Relaxed crystal structures

Cd3P2 (P42/nmc), relaxed in r2SCAN:
{"group": "P4_2/nmc", "origin": 2, "cell": {"a": 8.788, "c": 12.341}, "sites": [["Cd", "8g", 0.25, 0.0398, 0.1325], ["Cd", "8g", 0.25, 0.5068, 0.3998], ["Cd", "8g", 0.25, 0.5355, 0.8511], ["P", "4c", 0.75, 0.25, 0.0073], ["P", "4d", 0.25, 0.25, 0.4906], ["P", "8f", 0.0075, 0.9925, 0.25]]}

CdAsP (P43212), relaxed in r2SCAN:
{"group": "P4_32_12", "cell": {"a": 5.48, "c": 20.392}, "sites": [["Cd", "8b", 0.1318, 0.3426, 0.1965], ["P", "8b", 0.0241, 0.0188, 0.6265], ["As", "8b", 0.1871, 0.7133, 0.438]]}
